Relaxed structures: In0.25Al0.75P/Al0.3125Ga0.6875As0.8125Sb0.1875 on GaAs(001)

Each layer is strained to the substrate's lattice, and an alloy is one quasirandom cell.

Bulk Al0.3125Ga0.6875As0.8125Sb0.1875, strained in its (001) plane (5 Al, 13 As, 11 Ga and 3 Sb atoms), relaxed in r2SCAN+rVV10:
32
Lattice="7.9917 0 0 0 7.9917 0 0 0 11.6599" pbc="T T T"
Al 0.002 4.011 0.696
Al 0.002 7.976 0.695
Al 3.992 4.001 0.92
Ga 3.991 7.989 0.884
As 1.936 4.014 2.221
As 6.055 4.019 2.215
As 1.944 7.973 2.211
As 6.048 7.969 2.206
Ga 1.894 1.994 3.599
Al 6.105 1.995 3.58
Ga 1.98 5.997 3.681
Ga 6.012 5.998 3.682
Sb 3.995 1.997 5.099
As 7.986 1.996 5.101
As 0.001 5.996 5.108
As 3.995 5.994 5.113
Ga 0.002 0 6.511
Ga 0.002 3.995 6.51
Ga 3.992 4.075 6.63
Ga 3.992 7.912 6.631
As 1.95 4.012 7.99
As 6.041 4.008 7.985
As 1.949 7.975 7.989
As 6.043 7.98 7.983
Ga 1.911 1.996 9.395
Ga 6.079 1.996 9.396
Ga 1.893 5.995 9.418
Al 6.111 5.995 9.402
As 0 1.997 10.923
Sb 3.994 2.005 10.932
Sb 3.997 5.988 10.924
As 7.988 5.993 10.929

A superlattice of the two layers (26 Al, 20 As, 15 Ga, 7 In, 24 P and 4 Sb atoms), relaxed in r2SCAN:
96
Lattice="7.9917 0 0 0 7.9917 0 0 0 33.9101" pbc="T T T"
In 7.941 0.006 0.633
Al 7.951 4.002 0.647
Al 4.027 4.083 0.701
Al 4.034 7.899 0.711
P 1.979 4.018 1.902
P 2.075 7.972 1.988
P 6.002 4.005 2.081
P 5.909 7.983 2.169
In 2.013 2.019 3.453
Al 5.973 2.012 3.466
In 1.984 5.975 3.494
Al 5.991 5.979 3.458
P 4.09 2.007 4.911
P 7.893 1.998 4.883
P 4.107 5.982 4.882
P 7.866 5.992 4.893
Al 4.037 4.01 6.191
Al 7.938 4.002 6.196
Al 4.04 7.974 6.194
Al 7.941 7.983 6.199
P 2.003 4.09 7.421
P 1.996 7.896 7.445
P 5.989 0.002 7.581
P 5.975 3.992 7.558
In 2.018 2.01 8.877
Al 5.975 2.011 8.882
Al 2.012 5.978 8.861
Al 5.979 5.978 8.875
P 7.881 2.093 10.245
P 7.981 5.895 10.152
P 4.008 5.993 10.233
P 4.109 1.995 10.326
Al 4.039 4.011 11.598
Al 7.938 4.016 11.602
Al 4.046 7.973 11.604
In 7.931 7.967 11.614
P 1.995 3.993 12.807
P 2.098 0.002 12.904
P 5.982 4.013 13.02
P 5.881 7.978 13.115
In 2.02 2.023 14.388
Al 5.974 2.017 14.391
In 2.034 5.968 14.376
Al 5.967 5.976 14.406
P 4.099 2.018 15.845
P 7.892 2.002 15.803
P 7.902 5.989 15.768
P 4.093 5.974 15.851
Ga 4.036 0 17.14
Al 7.956 4.019 17.1
Al 7.96 7.968 17.084
Al 4.033 3.996 17.166
As 1.98 4.016 18.499
As 1.984 7.972 18.49
As 6.017 4.02 18.579
As 6.021 7.968 18.567
Ga 1.928 1.997 19.882
Al 6.091 1.997 19.922
Ga 2.007 5.995 19.968
Ga 5.991 5.996 20.026
As 0.02 1.996 21.387
Sb 3.99 1.997 21.435
As 0.018 5.996 21.396
As 3.985 5.994 21.45
Ga 0.013 0 22.802
Ga 0.013 3.995 22.804
Ga 3.989 4.075 22.96
Ga 3.989 7.912 22.959
As 1.944 4.013 24.306
As 6.054 4.008 24.29
As 1.942 7.974 24.299
As 6.057 7.979 24.283
Ga 1.906 1.993 25.702
Ga 6.089 1.993 25.7
Ga 1.889 5.999 25.727
Al 6.119 5.999 25.707
As 0.004 1.995 27.236
Sb 3.994 1.996 27.227
Sb 3.997 6 27.22
As 7.991 5.997 27.24
Al 0.01 4.012 28.659
Al 0.008 7.975 28.669
Al 3.985 4.003 28.853
Ga 3.986 7.99 28.858
As 6.041 4.02 30.136
As 1.95 4.014 30.177
As 1.94 7.975 30.203
As 6.051 7.972 30.168
Al 6.09 2.014 31.515
Ga 1.906 2.011 31.582
Ga 6.002 5.983 31.614
Ga 1.99 5.983 31.66
As 7.958 2.104 33.033
As 7.968 5.901 33.04
Sb 4.019 1.992 33.072
As 4.021 5.993 33.083
